Relaxed structures from a DFT study of the aqueous oxidation of the Si-Si bond of SiH(OH)2-SiH3 (a cluster model of silicon) by peracetic acid; 3 further explicit waters, multistep oxidation

They can include metastable forms and fragments. Learned potentials proposed many of the starting structures.

The reactants' complex (2 C, 16 H, 8 O and 2 Si atoms, singlet), relaxed in B3LYP-D4 in a continuum of water:
28
pbc="F F F"
O 0.058 -1.09 -1.287
Si -1.431 -1.477 -0.693
O -1.925 -0.423 0.49
Si -1.414 -3.585 0.345
O 0.594 2.585 1.233
O 1.65 2.172 0.361
C 1.29 2.147 -0.94
C 2.443 1.719 -1.795
O 0.179 2.431 -1.339
O 1.942 -1.11 0.661
O -2.324 2.12 -0.165
O 0.065 0.212 2.237
H 0.811 -1.116 -0.639
H -2.341 -1.386 -1.861
H -2.138 0.52 0.223
H -0.478 -3.573 1.502
H -2.766 -3.956 0.842
H -0.962 -4.637 -0.606
H 0.369 1.711 1.685
H 3.366 1.602 -1.215
H 2.584 2.465 -2.591
H 2.175 0.762 -2.266
H 1.387 -0.698 1.361
H 2.111 -2.013 0.972
H -2.934 2.244 -0.909
H -1.435 2.338 -0.524
H -0.136 0.11 3.179
H -0.741 -0.075 1.739

The products' complex (2 C, 16 H, 8 O and 2 Si atoms, singlet), relaxed in B3LYP-D4 in a continuum of water:
28
pbc="F F F"
O 2.65 0.464 -0.142
Si 1.907 0.711 -1.586
O 1.569 -0.682 -2.361
Si -1.016 1.914 -1.681
O 0.547 1.577 -1.297
O -0.556 -1.11 1.054
C -1.412 -0.277 1.367
C -2.883 -0.539 1.24
O -1.109 0.902 1.856
O -0.391 -2.265 -1.454
O 1.378 1.588 2.054
O 2.127 -1.729 1.234
H 2.544 -0.424 0.311
H 2.81 1.499 -2.436
H 0.838 -1.278 -2.035
H -1.116 2.313 -3.107
H -1.864 0.721 -1.448
H -1.473 3.028 -0.82
H 1.827 1.206 2.824
H -3.419 0.372 0.942
H -3.258 -0.844 2.231
H -3.065 -1.352 0.527
H -1.209 -2.112 -1.952
H -0.577 -1.925 -0.55
H 1.891 1.271 1.274
H -0.104 1.071 1.931
H 1.164 -1.533 1.266
H 2.199 -2.57 0.757

An intermediate (2 C, 16 H, 8 O and 2 Si atoms, singlet), relaxed in B3LYP-D4 in a continuum of water:
28
pbc="F F F"
O -0.375 -1.696 -0.84
Si -1.709 -0.801 -0.272
O -1.797 0.752 -1.003
Si -3.07 -1.598 1.528
O -0.802 -0.144 1.12
O 0.369 0.749 0.799
C 1.534 0.327 1.282
C 1.604 -0.971 2.017
O 2.498 1.065 1.079
O 1.692 3.26 -0.411
O 0.353 1.806 -2.042
O 1.678 -0.378 -2.061
H -0.611 -2.277 -1.578
H -2.715 -1.415 -1.261
H -2.398 0.759 -1.765
H -4.413 -0.958 1.382
H -3.288 -3.057 1.283
H -2.684 -1.457 2.961
H 0.852 2.442 -1.403
H 1.243 -1.783 1.37
H 2.639 -1.156 2.326
H 0.943 -0.938 2.895
H 2.078 2.55 0.16
H 2.446 3.695 -0.839
H -0.493 1.478 -1.58
H 2.459 -0.304 -1.491
H 0.947 0.963 -2.111
H 1.021 -0.912 -1.544
